Relaxed point defects in Ag2HgSnTe3S (Cm)

Each is one defect in a periodic cell, named by the atoms that it adds and removes. Nearby atoms may have rearranged, and its site needn't be the most stable one. Unless it was free, the lattice is the bulk crystal's, which may come from another functional.

One interstitial H atom (Ag12HHg6S6Sn6Te18, charge +1), loosely relaxed in r2SCAN+rVV10:
49
Lattice="4.3189 8.9399 -6.287 4.4197 8.9399 6.2566 8.7385 -8.9399 -0.0304" pbc="T T T"
S 12.711 0.014 -5.013
S 8.723 4.477 -4.783
H 4.982 8.902 -4.039
Sn 6.721 4.407 -3.385
Hg 11.004 4.447 -3.367
Sn 10.802 -0.045 -3.313
Hg 7.359 8.834 -2.953
Te 6.519 -2.349 -1.668
Te 10.879 -2.285 -1.719
Te 6.538 2.232 -1.685
Te 10.854 2.187 -1.692
Te 6.357 6.599 -1.716
Te 15.157 6.576 -1.723
Te 10.844 6.739 -1.716
Te 6.421 11.133 -1.711
Te 10.841 11.095 -1.72
Te 2.18 2.134 -1.635
Ag 8.636 -6.828 -0.135
Ag 8.566 7.033 -0.142
Ag 8.63 15.809 -0.123
Ag 4.314 -2.496 0.017
Ag 8.696 -1.957 -0.044
Ag 8.679 2.039 0.04
Ag 4.35 2.52 -0.004
Ag 12.98 2.463 0
Ag 12.965 6.424 0.001
Ag 8.609 10.903 -0.042
Ag 12.972 11.47 -0.044
Ag 4.207 6.465 0.113
Te 13.135 8.95 1.138
Te 8.906 -4.445 1.202
Te 4.717 0.008 1.183
Te 8.906 4.555 1.161
Te 4.537 8.945 1.232
Te 8.914 13.383 1.179
S 8.88 0.013 1.446
S 13.13 4.445 1.469
S 4.413 4.46 1.526
S 8.729 8.931 1.466
Sn 6.927 -0.026 2.895
Sn 2.401 4.396 2.91
Hg 6.741 4.431 2.942
Sn 11.114 4.425 2.866
Sn 6.757 8.89 2.914
Hg 10.941 8.858 2.937
Hg 6.683 13.287 2.891
Hg 11.097 -0.083 2.961
Te 10.836 2.242 4.539
Te 6.575 6.716 4.61

One interstitial H atom (Ag12HHg6S6Sn6Te18, charge -1), loosely relaxed in r2SCAN+rVV10:
49
Lattice="4.3189 8.9399 -6.287 4.4197 8.9399 6.2566 8.7385 -8.9399 -0.0304" pbc="T T T"
S 8.737 4.433 -4.789
S 4.541 8.937 -4.793
Sn 10.974 0.009 -3.792
Hg 11.04 4.251 -3.363
Sn 6.748 4.434 -3.367
Hg 6.68 8.887 -3.362
Hg 2.349 4.574 -3.203
Te 10.88 6.635 -1.865
Te 10.824 11.223 -1.886
Te 11.003 -2.044 -1.763
Te 11.036 2.036 -1.73
Te 2.167 2.207 -1.686
Te 6.572 6.625 -1.667
Te 15.301 6.639 -1.65
Te 6.555 11.198 -1.693
Te 6.555 -2.34 -1.61
Te 6.555 2.294 -1.606
Ag 12.997 11.566 -0.219
Ag 8.814 -1.915 -0.102
Ag 8.825 1.979 -0.088
Ag 13.019 6.337 -0.089
Ag 8.774 7.003 -0.065
Ag 4.313 -2.521 0.029
Ag 4.299 2.499 0.018
Ag 13.115 2.553 -0.017
Ag 4.345 6.497 0
H 11.072 8.945 -0.034
Ag 8.729 10.919 -0.031
Ag 8.764 15.89 -0.001
Ag 8.761 -6.925 0.061
Te 12.575 8.961 0.814
Te 9.018 4.487 1.139
Te 8.954 -4.397 1.19
Te 4.594 -0.003 1.186
Te 4.513 8.978 1.225
Te 8.946 13.392 1.215
S 8.832 0.028 1.465
S 4.373 4.507 1.476
S 13.203 4.484 1.537
S 8.706 8.949 1.494
Hg 6.729 4.535 2.764
Sn 6.816 -0.023 2.861
Sn 11.182 4.44 2.907
Sn 2.404 4.458 2.934
Sn 6.724 8.943 2.91
Hg 11.041 -0.042 2.951
Hg 10.937 8.908 3.057
Te 11 2.257 4.628
Te 6.607 6.727 4.552
